Rb2CuAgHfTe4 (C222)

Rb2CuAgHfTe4 was built from Rb2Cu2HfTe4 (C222; itself a constructed crystal) by replacing 50% of the Cu by Ag in an ordered pattern.

Method
The geometry is from r2SCAN (VASP, 500 eV cutoff) under symmetry constraints. Single-point runs followed with the hybrid HSE06 (VASP). Values from PBEsol (VASP) and the machine-learned potential PET-OMat-S follow a separate relaxation.

Computing times, on virtual CPUs of a shared Intel Xeon server
Method | k-points | One run
r2SCAN (VASP) | 4×4×4 | not given
r2SCAN (GPAW) | 4×4×4 | 4.9 min on 8 CPUs
PBEsol (VASP) | 4×4×4 | not given
SCAN (VASP) | 4×4×4 | not given
TASK (VASP) | 4×4×4 | not given
MN15 (VASP) | 3×3×2 | not given
HSE06 (VASP) | 3×3×2 | not given
PET-OMat-S | n/a | under 1 s on 1 CPU
One run is the wall time to compute the 9-atom cell from scratch, at fixed geometry with those k-points, plus any analysis of its bands, orbitals and charges, which differs between methods.

Spin-orbit coupling is left out of the properties listed below, though the crystal holds Te.

Structure
The crystal is orthorhombic (C222). Its primitive cell in extended XYZ format, in Å:
9
Lattice="3.2411 -7.487 0 3.2411 7.487 0 0 0 6.2556" pbc="T T T"
Ag 0 0 0
Cu 3.241 0 3.128
Rb 1.621 3.744 1.536
Rb 1.621 -3.744 4.72
Te 1.716 1.566 4.627
Te 4.766 -1.566 4.627
Te 1.716 -1.566 1.629
Te 4.766 1.566 1.629
Hf 3.241 0 0

Properties
Property | r2SCAN | HSE06 | PBEsol | PET-OMat-S
Band gap (eV) | 1.69 | 2.14 | 1.28 | n/a
Formation energy (eV/atom) | −0.889 | n/a | −0.709 | −0.749
Volume per atom (Å³) | 33.73 | n/a | 31.99 | 34.60
Bulk modulus (GPa) | 22 | n/a | 23 | 18
Harmonic-mean electron mass (m_e) | n/a | n/a | 0.504 | n/a
Harmonic-mean hole mass (m_e) | n/a | n/a | 0.68 | n/a

In r2SCAN the gap is indirect; the valence edge is mainly Te p and Cu d; the conduction edge is mainly Hf d. MN15 typically makes a semiconductor's gap 1.1 eV too wide. The hybrid MN15 in the program VASP disagrees on the band gap, giving 3.21 eV. TASK in the program VASP disagrees on the harmonic-mean hole mass, giving 0.95 m_e.

Stability
At 0 K, PBEsol finds no imaginary vibration at the zone centre.